Relaxed structures from a DFT study of the reaction Al(C2H5)3* → Al(C2H5)2* + C2H5* on Al-terminated θ-CuAl2(001) precovered with 8.2 Cl per nm²

They can include metastable forms and reference structures, such as a clean host or a free molecule. Learned potentials proposed many of the starting structures, and made any amorphous part.

A slab (Al64Cl12Cu24), relaxed in rev-vdW-DF2 with the first 48 atoms held:
100
Lattice="12.0884 0 0 0 12.0884 0 0 0 27.5" pbc="T T F"
Al 3.979 0.957 6
Al 10.023 0.957 6
Al 0.957 2.065 6
Al 7.001 2.065 6
Al 5.088 3.979 6
Al 11.132 3.979 6
Al 2.065 5.088 6
Al 8.11 5.088 6
Al 3.979 7.001 6
Al 10.023 7.001 6
Al 0.957 8.11 6
Al 7.001 8.11 6
Al 5.088 10.023 6
Al 11.132 10.023 6
Al 2.065 11.132 6
Al 8.11 11.132 6
Cu 0 0 7.218
Cu 6.044 0 7.218
Cu 3.022 3.022 7.218
Cu 9.066 3.022 7.218
Cu 0 6.044 7.218
Cu 6.044 6.044 7.218
Cu 3.022 9.066 7.218
Cu 9.066 9.066 7.218
Al 2.065 0.957 8.435
Al 8.11 0.957 8.435
Al 5.088 2.065 8.435
Al 11.132 2.065 8.435
Al 0.957 3.979 8.435
Al 7.001 3.979 8.435
Al 3.979 5.088 8.435
Al 10.023 5.088 8.435
Al 2.065 7.001 8.435
Al 8.11 7.001 8.435
Al 5.088 8.11 8.435
Al 11.132 8.11 8.435
Al 0.957 10.023 8.435
Al 7.001 10.023 8.435
Al 3.979 11.132 8.435
Al 10.023 11.132 8.435
Cu 0 0 9.653
Cu 6.044 0 9.653
Cu 3.022 3.022 9.653
Cu 9.066 3.022 9.653
Cu 0 6.044 9.653
Cu 6.044 6.044 9.653
Cu 3.022 9.066 9.653
Cu 9.066 9.066 9.653
Al 6.967 2.097 10.696
Al 5.134 10.001 10.695
Al 2.071 5.068 10.796
Al 8.128 5.117 10.833
Al 3.972 6.96 10.848
Al 0.951 8.101 10.834
Al 11.146 10.014 10.755
Al 10.04 1.005 10.921
Al 0.926 2.058 10.85
Al 5.085 3.973 10.882
Al 11.127 3.987 10.885
Al 10.04 7 10.854
Al 7.041 8.114 10.909
Al 2.09 11.167 10.896
Al 8.164 11.191 10.891
Al 4.001 0.977 10.975
Cu 3.053 9.042 12.03
Cu 9.06 3.089 12.083
Cu 0.053 5.998 12.135
Cu 6.094 6.074 12.088
Cu 9.121 9.093 12.117
Cu 6.084 0.022 12.172
Cu 2.986 3.021 12.218
Cu 12.028 12.043 12.179
Al 0.983 9.8 13.157
Al 7.012 9.889 13.199
Al 4.406 10.677 13.214
Al 1.87 1.079 13.328
Al 7.639 1.524 13.261
Al 10.056 5.159 13.302
Al 4.091 5.263 13.28
Al 8.097 7.039 13.345
Al 2.057 7.141 13.271
Al 11.05 7.898 13.339
Al 5.008 8.016 13.28
Al 5.051 2.233 13.423
Al 7.095 4.201 13.393
Al 10.522 10.571 13.525
Al 1.506 4.521 13.56
Al 10.68 1.762 13.655
Cl 3.082 11.636 14.786
Cl 8.853 0.889 15.047
Cl 10.61 3.718 15.003
Cl 1.623 8.459 15.139
Cl 7.572 8.529 15.14
Cl 0.494 1.376 15.155
Cl 4.59 6.795 15.199
Cl 10.643 6.972 15.326
Cl 7.426 4.84 15.464
Cl 4.677 2.339 15.558
Cl 1.664 4.641 15.702
Cl 10.684 10.445 15.678
